Relaxed structures: amorphous Ge25Sb20Se31Te24

A learned potential made each cell by melting and quenching, and DFT then relaxed it at 0 K.

A cell of the glass, with its volume free (Ge25Sb20Se31Te24), relaxed in r2SCAN+rVV10:
100
Lattice="14.3948 0 0 0 14.3948 0 0 0 14.3948" pbc="T T T"
Se 11.578 12.928 0.022
Ge 8.256 0.547 0.409
Ge 1.558 9.975 0.361
Ge 13.473 6.632 0.826
Te 5.182 7.902 0.824
Sb 2.838 6.09 1.017
Se 0.161 4.5 1.068
Se 11.231 2.312 1.172
Te 9.795 8.243 1.511
Te 2.456 13.095 1.48
Te 5.882 0.197 1.559
Sb 0.665 0.869 1.615
Ge 6.042 11.978 1.655
Ge 10.311 0.181 1.991
Se 4.113 3.436 1.995
Se 12.955 10.419 2.341
Te 8.45 11.512 2.464
Se 11.231 5.431 2.714
Te 7.658 5.06 2.83
Ge 13.598 8.185 2.799
Ge 2.576 2.019 3.221
Te 1.751 8.333 3.163
Sb 12.464 3.165 3.275
Se 4.813 10.92 3.369
Sb 8.378 1.416 3.842
Te 13.644 14.071 3.804
Sb 0.465 11.435 3.968
Te 4.543 6.251 4.329
Se 3.906 0.368 4.395
Ge 12.099 6.931 4.383
Sb 7.704 7.51 4.422
Sb 6.115 3.396 4.55
Ge 6.95 10.562 4.58
Te 1.435 3.305 5.172
Se 10.263 8.296 5.273
Te 10.602 2.388 5.353
Ge 9.413 4.9 5.617
Sb 1.992 6.169 5.637
Te 10.405 12.314 5.642
Ge 8.391 13.964 5.795
Se 13.495 10.492 6.005
Se 6.319 12.793 6.137
Te 13.109 5.333 6.174
Se 2.436 12.137 6.403
Sb 2.369 0.476 6.499
Se 7.437 3.912 6.792
Sb 6.154 6.562 6.828
Te 5.122 9.358 7.162
Ge 2.499 8.439 7.308
Te 13.121 0.393 7.411
Se 4.535 1.53 7.662
Sb 9.093 9.844 7.687
Se 8.887 0.697 7.898
Ge 10.355 5.865 7.853
Sb 0.439 11.594 7.979
Sb 12.456 7.589 8.206
Te 3.08 5.995 8.335
Sb 10.834 13.344 8.373
Sb 6.314 13.422 8.805
Te 8.216 7.282 8.975
Se 11.243 9.938 9.104
Te 0.421 3.637 9.212
Se 1.361 9.443 9.183
Se 10.545 3.916 9.332
Ge 14.233 1.153 9.63
Se 8.179 11.614 9.557
Se 1.951 0.031 9.834
Sb 5.936 9.614 9.922
Sb 3.563 2.163 10.029
Te 4.161 11.831 9.951
Se 6.085 4.463 10.314
Ge 12.592 4.354 10.373
Se 13.112 6.67 10.595
Se 10.734 0.473 11.013
Te 3.933 7.816 11.139
Ge 10.134 7.859 11.217
Se 5.373 0.753 11.342
Sb 7.432 2.438 11.269
Ge 12.989 0.847 11.753
Ge 5.704 6.002 12.229
Sb 10.219 12.533 12.245
Se 12.604 3.164 12.529
Se 7.976 8.858 12.5
Te 0.71 11.622 12.476
Se 10.035 5.71 12.715
Se 7.926 13.577 12.833
Ge 0.668 4.037 12.899
Se 11.798 9.156 12.873
Se 3.753 4.773 13.112
Sb 2.983 13.304 13.077
Se 1.816 1.859 13.217
Te 0.901 7.621 13.542
Ge 3.753 9.314 13.526
Te 5.302 11.486 13.461
Ge 13.777 13.797 13.754
Ge 7.658 6.786 13.927
Ge 4.382 2.439 14.031
Te 7.557 3.074 14.033
Ge 9.659 10.102 13.967
Ge 11.32 7.119 14.12

A cell of the glass, with its volume free (Ge25Sb20Se31Te24), relaxed in r2SCAN+rVV10:
100
Lattice="14.5449 0 0 0 14.5449 0 0 0 14.5449" pbc="T T T"
Te 7.878 8.701 0.052
Se 13.552 2.432 0.189
Ge 2.146 1.138 0.326
Se 7.449 1.381 0.258
Sb 11.028 13.919 0.34
Ge 14.34 0.057 0.571
Sb 8.139 13.421 0.791
Ge 9.308 2.88 0.951
Ge 3.122 8.552 1.006
Ge 3.045 11.974 0.964
Ge 9.838 9.96 1.461
Se 7.85 4.59 1.683
Te 11.425 7.846 1.791
Se 0.807 9.026 1.825
Se 4.559 10.353 1.773
Te 3.886 6.213 1.888
Te 3.604 2.346 2.282
Se 10.561 1.382 2.448
Ge 12.661 2.644 2.416
Se 1.591 12.662 2.728
Se 12.042 4.799 2.9
Te 11.818 12.421 3.148
Sb 1.346 3.822 3.155
Sb 5.356 13.341 3.411
Te 7.235 8.008 3.48
Se 7.096 0.724 3.608
Ge 1.116 10.512 3.723
Ge 9.362 11.282 3.675
Te 14.53 1.356 3.795
Ge 1.296 7.088 3.917
Sb 8.504 5.383 4.194
Ge 4.901 6.894 4.327
Ge 3.155 0.164 4.391
Sb 13.111 10.16 4.519
Se 6.069 4.604 4.822
Te 2.867 9.069 5.067
Se 10.164 9.424 5.086
Te 2.504 4.993 5.531
Te 6.274 11.715 5.532
Sb 11.953 6.163 5.848
Se 14.094 7.686 5.793
Sb 12.057 14.292 5.825
Te 9.264 2.758 5.892
Ge 7.907 8.888 6.014
Sb 7.267 0.679 6.159
Te 4.397 1.816 6.253
Se 2.525 12.836 6.314
Se 9.552 13.44 6.3
Te 13.247 3.738 6.6
Sb 12.613 11.698 6.92
Ge 6.031 6.001 7.047
Se 8.453 6.583 7.004
Sb 4.313 11.288 7.569
Ge 3.375 0.008 7.816
Sb 0.695 5.274 7.854
Se 12 0.778 8.388
Se 6.344 4.043 8.6
Te 11.434 6.881 8.616
Ge 9.96 14.188 8.571
Te 0.966 0.531 8.706
Sb 8.941 3.614 8.667
Ge 10.374 10.376 8.75
Se 2.582 3.759 8.905
Sb 13.752 8.369 9.01
Se 4.906 13.328 9.146
Se 8.227 1.143 9.271
Se 6.697 9.674 9.328
Se 3.581 7.269 9.5
Sb 13.716 12.396 9.492
Te 1.525 10.886 9.737
Se 9.692 12.424 10.065
Se 12.373 10.17 10.38
Ge 1.238 2.455 10.505
Sb 8.909 8.743 10.499
Te 13.572 3.942 10.612
Sb 4.555 5.126 10.706
Ge 5.21 8.491 10.732
Se 0.358 7.735 11.374
Te 4.801 1.726 11.6
Sb 2.399 12.696 11.848
Te 8.324 3.998 12.06
Se 6.148 6.808 12.08
Ge 7.775 1.307 12.193
Se 4.443 10.178 12.211
Ge 0.251 5.525 12.303
Se 11.034 7.364 12.316
Te 10.627 0.859 12.373
Te -0.001 14.267 12.358
Ge 2.552 2.389 12.657
Ge 8.727 10.335 12.655
Te 7.258 12.523 12.803
Se 2.518 4.856 12.902
Ge 2.571 8.856 13.089
Sb 10.825 3.545 13.345
Sb 12.988 8.229 13.807
Se 1.478 11.064 13.8
Te 11.022 11.071 13.804
Te 4.179 14.004 14.302
Ge 9.781 6.582 14.396
Se 13.88 5.844 14.459

A cell of the glass, with its volume free (Ge25Sb20Se31Te24), relaxed in r2SCAN+rVV10:
100
Lattice="14.5749 0 0 0 14.5749 0 0 0 14.5749" pbc="T T T"
Te 11.397 9.468 0.035
Se 8.257 5.609 0.505
Te 4.522 2.907 0.609
Te 5.348 6.999 0.796
Te 0.419 2.173 0.912
Sb 2.092 13.954 1.036
Se 3.164 11.547 1.092
Sb 13.545 11.156 1.437
Ge 10.282 5.069 1.53
Se 6.176 13.209 1.525
Se 7.913 2.014 1.708
Sb 2.708 7.432 2
Se 14.404 5.249 2.055
Se 10.031 13.173 2.222
Se 11.858 1.685 2.288
Ge 10.39 9.125 2.434
Te 7.909 9.932 2.366
Ge 8.014 14.344 2.533
Sb 3.979 0.934 2.717
Ge 9.879 2.936 2.693
Ge 11.018 6.846 3.056
Te 0.275 9.013 3.202
Te 0.223 13.393 3.184
Sb 6.585 7.634 3.333
Ge 14.119 3.182 3.391
Ge 13.438 6.842 3.502
Sb 4.192 9.356 3.613
Se 2.145 2.248 4.174
Se 4.855 4.918 4.238
Ge 1.942 11.574 4.433
Te 11.642 10.295 4.455
Ge 2.437 5.69 4.796
Se 7.291 14.407 4.831
Se 9.648 3.034 5.028
Se 10.005 6.326 5.115
Se 3.292 13.547 5.179
Sb 9.29 11.782 5.255
Se 11.021 13.782 5.379
Se 13.806 5.827 5.615
Ge 9.295 0.811 5.748
Sb 4.179 2.952 5.802
Te 3.064 8.195 5.915
Se 5.828 10.934 6.114
Ge 0.448 0.37 6.376
Te 13.108 2.157 6.732
Ge 11.799 6.567 6.72
Te 7.737 8.054 6.797
Ge 0.798 11.163 6.882
Ge 4.526 12.698 6.985
Se 2.7 4.594 7.138
Sb 5.225 6.437 7.127
Se 0.021 9.016 7.729
Sb 11.978 9.075 7.833
Se 9.347 11.517 7.847
Se 9.315 1.41 8.016
Se 13.979 12.917 8.029
Ge 11.646 0.391 8.137
Se 11.092 4.748 8.121
Te 6.066 14.336 8.195
Sb 7.065 10.313 8.326
Se 1.96 1.176 8.392
Te 6.564 3.939 8.476
Te 2.851 11.503 8.749
Se 14.462 5.689 9.064
Ge 1.376 13.715 9.305
Te 4.465 8.032 9.371
Sb 8.401 5.92 9.467
Ge 4.332 3.518 10.155
Sb 12.222 5.342 10.383
Te 11.278 8.043 10.409
Ge 4.548 14.035 10.374
Sb 9.131 14.029 10.746
Te 11.41 1.171 10.898
Sb 1.756 5.831 10.855
Ge 6.262 6.837 10.857
Sb 12.749 12.642 11.242
Se 10.242 11.658 11.31
Se 5.489 1.577 11.387
Se 9.128 4.553 11.545
Se 13.815 10.309 11.627
Se 0.926 13.842 11.642
Te 1.389 3.149 11.84
Ge 1.499 11.355 11.859
Te 6.127 12.292 12.026
Te 5.056 5.033 12.307
Te 7.593 8.591 12.326
Se 3.626 8.79 12.612
Ge 9.562 6.459 13.103
Te 0.24 6.917 13.059
Te 8.804 0.471 13.404
Ge 4.142 0.891 13.408
Ge 6.28 14.184 13.841
Sb 5.574 9.634 14.109
Te 12.506 13.363 14.091
Sb 9.869 12.243 14.207
Sb 12.304 2.171 14.286
Sb 1.985 4.334 14.306
Se 11.783 4.765 14.276
Ge 1.896 8.607 14.275
Ge 1.153 10.967 14.345

A cell of the glass, with its volume free (Ge25Sb20Se31Te24), relaxed in r2SCAN+rVV10:
100
Lattice="14.5824 0 0 0 14.5824 0 0 0 14.5824" pbc="T T T"
Se 5.898 2.238 0.155
Se 7.781 5.284 0.713
Se 0.278 13.269 0.664
Te 9.141 9.325 0.79
Ge 0.313 1.069 1.008
Ge 5.487 6.535 1.292
Ge 2.579 13.375 1.312
Se 9.298 1.599 1.415
Sb 3.175 3.442 1.396
Se 10.658 12.984 1.53
Se 12.226 6.73 1.572
Ge 11.198 2.998 1.653
Sb 0.146 7.816 1.767
Te 3.312 8.805 2.062
Sb 4.403 11.452 2.14
Se 0.801 4.544 2.202
Se 14.251 10.344 2.242
Sb 7.17 3.078 2.275
Se 12.911 1.377 2.381
Te 6.122 0.053 2.934
Ge 10.556 10.721 2.928
Te 2.208 1.034 2.95
Se 4.636 4.746 3.005
Sb 9.142 6.998 3.15
Sb 8.926 13.696 3.575
Se 6.811 7.961 3.81
Se 8.274 11.231 3.803
Ge 10.952 3.804 4.045
Sb 14.546 3.173 4.264
Se 0.473 7.5 4.453
Se 8.863 4.755 4.648
Sb 3.027 8.043 4.686
Se 12.789 5.094 4.779
Sb 13.748 10 4.75
Ge 14.395 13.861 4.935
Te 10.742 8.349 5.026
Te 11.927 12.487 4.968
Te 11.031 1.426 5.112
Ge 5.793 0.431 5.501
Te 1.373 11.577 5.568
Se 5.737 2.779 5.845
Te 1.988 4.389 6.174
Ge 7.077 7.766 6.217
Te 3.402 14.435 6.331
Se 5.384 6.07 6.757
Te 7.771 13.995 6.884
Ge 9.385 6.937 7.117
Sb 10.556 11.063 7.096
Se 14.384 0.261 7.169
Ge 8.81 1.91 7.167
Ge 12.705 2.11 7.235
Se 6.133 9.787 7.186
Ge 3.746 2.44 7.294
Te 12.911 9.635 7.958
Ge 7.276 5.251 8.065
Sb 0.167 11.814 8.413
Ge 1.029 4.638 8.618
Se 13.9 6.333 8.756
Se 10.715 4.373 8.891
Se 9.556 8.697 8.916
Te 10.734 1.059 8.991
Sb 11.477 12.937 9.144
Se 2.147 10.324 9.279
Sb 4.568 0.53 9.509
Te 7.18 2.865 9.455
Sb 7.157 9.509 9.522
Sb 3.904 7.461 9.7
Se 14.361 2.925 9.789
Ge 12.706 4.675 10.075
Te 3.102 4.813 10.151
Se 2.042 14.562 10.17
Te 6.604 6.698 10.335
Te 9.278 11.859 10.595
Se 5.498 12.846 10.634
Ge 8.967 4.526 10.757
Sb 0.602 8.011 11.128
Sb 12.744 9.705 11.392
Ge 2.333 11.577 11.465
Te 14.208 12.138 11.485
Sb 7.64 13.99 11.482
Se 4.582 2.072 11.649
Ge 2.592 0.921 12.323
Ge 12.433 5.39 12.444
Se 10.72 7.074 12.418
Ge 4.041 7.913 12.445
Te 9.352 2.624 12.625
Te 12.943 1.42 12.741
Se 14.555 6.22 13.02
Ge 6.679 4.141 13.342
Te 1.956 9.379 13.282
Sb 0.817 2.616 13.429
Te 6.273 8.823 13.515
Ge 11.576 3.433 13.735
Te 3.922 5.59 13.72
Sb 5.06 11.39 13.844
Se 12.798 9.936 14.002
Se 3.754 14.162 13.954
Ge 9.95 11.715 14.114
Te 7.479 12.97 14.223
Ge 11.323 8.156 14.497

A cell of the glass, with its volume free (Ge25Sb20Se31Te24), relaxed in r2SCAN+rVV10:
100
Lattice="14.5684 0 0 0 14.5684 0 0 0 14.5684" pbc="T T T"
Sb 5.049 0.979 0.115
Se 0.282 11.716 0.331
Te 8.699 1.343 0.479
Te 4.446 10.375 0.486
Sb 9.485 4.084 0.599
Te 11.711 6.701 0.599
Se 12.056 13.622 0.575
Se 2.77 14.213 0.615
Ge 9.729 12.309 0.789
Ge 13.709 8.582 1.07
Sb 7.19 10.803 1.346
Ge 1.086 1.311 1.391
Ge 3.388 5.124 1.631
Se 12.984 3.009 1.974
Te 5.745 3.834 2.016
Se 0.516 6.582 2.009
Se 5.812 13.365 2.093
Te 11.132 10.433 2.2
Sb 9.588 7.95 2.36
Ge 2.368 3.016 2.741
Ge 12.917 5.424 2.765
Se 9.668 13.652 3.021
Ge 3.245 13.624 3.093
Te 0.181 14.217 3.305
Se 0.964 9.963 3.448
Se 8.656 4.926 3.738
Sb 3.989 9.97 3.741
Sb 7.273 0.068 3.752
Te 7.05 9.236 3.753
Se 3.804 1.417 3.858
Te 3.78 7.211 4.084
Ge 1.006 7.535 4.307
Se 0.806 3.673 4.435
Sb 9.54 11.521 4.637
Te 11.347 7.781 4.664
Ge 7.016 6.233 5.299
Ge 10.214 5.533 5.399
Sb 0.018 1.427 5.501
Se 7.192 12.683 5.477
Sb 0.55 11.278 5.71
Se 11.535 12.723 5.942
Te 11.964 3.723 6.132
Te 5.304 4.202 6.074
Se 3.597 13.531 6.233
Se 8.12 2.114 6.307
Te 2.897 9.967 6.639
Sb 2.489 1.157 7.041
Se 13.591 9.705 7.189
Se 8.745 5.954 7.259
Sb 3.829 6.334 7.325
Sb 10.261 1.241 7.53
Sb 14.479 6.274 7.479
Te 5.889 8.392 7.521
Te 9.414 9.637 7.603
Ge 11.605 11.021 7.575
Sb 6.531 14.382 7.7
Se 1.449 4.221 7.936
Ge 7.456 3.802 8.07
Ge 3.05 12.155 8.239
Sb 12.048 5.164 8.712
Se 8.86 13.876 8.932
Te 0.63 14.446 8.869
Te 5.66 12.01 9.211
Te 1.303 7.9 9.323
Se 9.787 2.831 9.503
Se 5.596 1.415 9.661
Se 12.05 12.04 9.694
Te 4.721 5.455 9.947
Ge 6.005 7.768 10.047
Ge 9.759 8.998 10.172
Te 13.389 3.23 10.384
Ge 1.308 4.297 10.383
Se 11.79 7.693 10.465
Se 8.244 7.192 10.707
Ge 4.699 14.01 10.707
Se 2.701 2.383 10.84
Ge 8.626 0.986 10.938
Sb 13.629 9.565 10.986
Se 1.848 11.277 11.234
Sb 1.981 13.919 11.332
Ge 2.421 6.428 11.402
Sb 10.085 11.48 11.378
Se 4.928 9.26 11.514
Se 10.909 0.052 11.724
Te 6.417 3.513 12.401
Te 9.943 4.373 12.407
Sb 12.678 4.88 12.764
Ge 3.863 2.797 12.946
Te 6.012 13.559 12.886
Se 11.913 10.545 12.986
Te 0.334 8.102 13.152
Ge 13.421 12.744 13.188
Ge 1.89 10.422 13.597
Ge 5.516 8.158 13.706
Se 0.137 1.329 13.758
Se 2.645 4.607 13.834
Ge 11.023 0.886 13.931
Te 8.186 8.92 14.01
Ge 12.765 2.654 14.24
Sb 6.928 5.297 14.537

A cell of the glass, with its volume free (Ge25Sb20Se31Te24), relaxed in r2SCAN+rVV10:
100
Lattice="14.5326 0 0 0 14.5326 0 0 0 14.5326" pbc="T T T"
Ge 9.552 13.529 0.007
Te 3.504 3.522 0.065
Ge 13.426 6.601 0.139
Ge 5.972 12.593 0.053
Sb 0.577 10.236 0.233
Ge 11.571 3.44 0.774
Ge 4.599 1.203 0.854
Ge 11.255 11.858 0.944
Se 7.619 3.101 1.031
Se 9.696 6.472 1.037
Se 13.537 12.736 0.979
Se 2.693 14.273 1.063
Ge 7.506 5.51 1.344
Sb 3.052 11.249 1.415
Se 13.583 4.648 1.494
Sb 12.134 8.251 1.825
Ge 4.018 8.793 2.262
Te 6.67 8.88 2.342
Se 8.357 14.06 2.259
Se 14.515 9.177 2.562
Sb 6.309 12.312 2.71
Te 14.266 1.598 2.843
Te 3.419 6.247 2.863
Se 10.663 11.029 3.138
Ge 13.29 13.734 3.241
Te 10.913 2.662 3.298
Ge 8.322 3.162 3.308
Sb 4.707 1.677 3.566
Se 7.726 5.497 3.769
Ge 9.681 13.056 4.06
Se 4.532 13.708 4.084
Te 0.814 12.561 4.424
Se 3.709 9.671 4.576
Se 7.061 1.773 4.764
Se 1.721 3.959 4.771
Ge 11.441 0.017 5.083
Sb 5.098 5.856 5.15
Ge 1.846 7.848 5.077
Sb 13.533 10.557 5.097
Ge 0.869 1.695 5.247
Sb 6.123 8.64 5.185
Te 9.677 8.478 5.497
Se 7.963 12.192 5.518
Te 13.503 6.421 5.896
Se 10.147 4.696 6.542
Ge 3.137 0.815 6.674
Ge 9.54 10.826 6.712
Te 11.824 12.339 6.821
Se 0.832 9.729 6.93
Se 3.147 6.76 6.961
Se 9.477 0.851 7.122
Te 13.408 2.369 7.164
Sb 1.387 4.668 7.208
Ge 9.289 6.747 7.498
Se 5.17 14.15 7.698
Ge 12.3 4.851 7.88
Ge 13.714 8.134 7.863
Te 4.61 10.1 7.853
Se 1.416 13.899 7.855
Se 3.151 2.809 8.249
Ge 8.864 2.962 8.347
Te 6.838 6.372 8.289
Ge 11.559 9.327 8.397
Ge 11.411 0.563 8.771
Se 8.741 10.684 8.891
Sb 7.743 13.428 9.08
Ge 2.475 8.671 9.292
Sb 3.929 12.549 9.279
Se 10.651 7.246 9.383
Sb 0.931 1.334 9.49
Sb 14.157 11.779 9.565
Te 0.253 6.826 9.905
Sb 6.297 8.897 9.878
Se 10.873 2.776 10.049
Te 6.955 1.531 10.275
Se 12.236 10.269 10.586
Te 9.995 13.47 10.894
Te 4.104 7.428 11.025
Te 6.124 12.037 11.025
Te 13.562 14.117 11.038
Te 1.644 10.599 11.261
Te 3.174 0.616 11.439
Sb 8.694 5.354 11.476
Sb 3.012 3.537 11.744
Sb 9.289 1.502 11.846
Se 0.426 3.553 11.813
Ge 14.148 8.708 11.804
Te 6.353 4.177 12.56
Te 7.938 7.803 12.614
Se 12.198 6.112 12.687
Sb 1.228 14.094 13.232
Se 4.246 11.231 13.645
Se 6.117 0.308 13.743
Ge 10.325 5.025 13.754
Se 12.297 1.561 13.975
Sb 5.771 6.555 14.034
Te 1.315 7.393 14.019
Te 8.141 11.335 13.969
Sb 0.303 2.22 14.122
Se 11.586 9.757 14.318
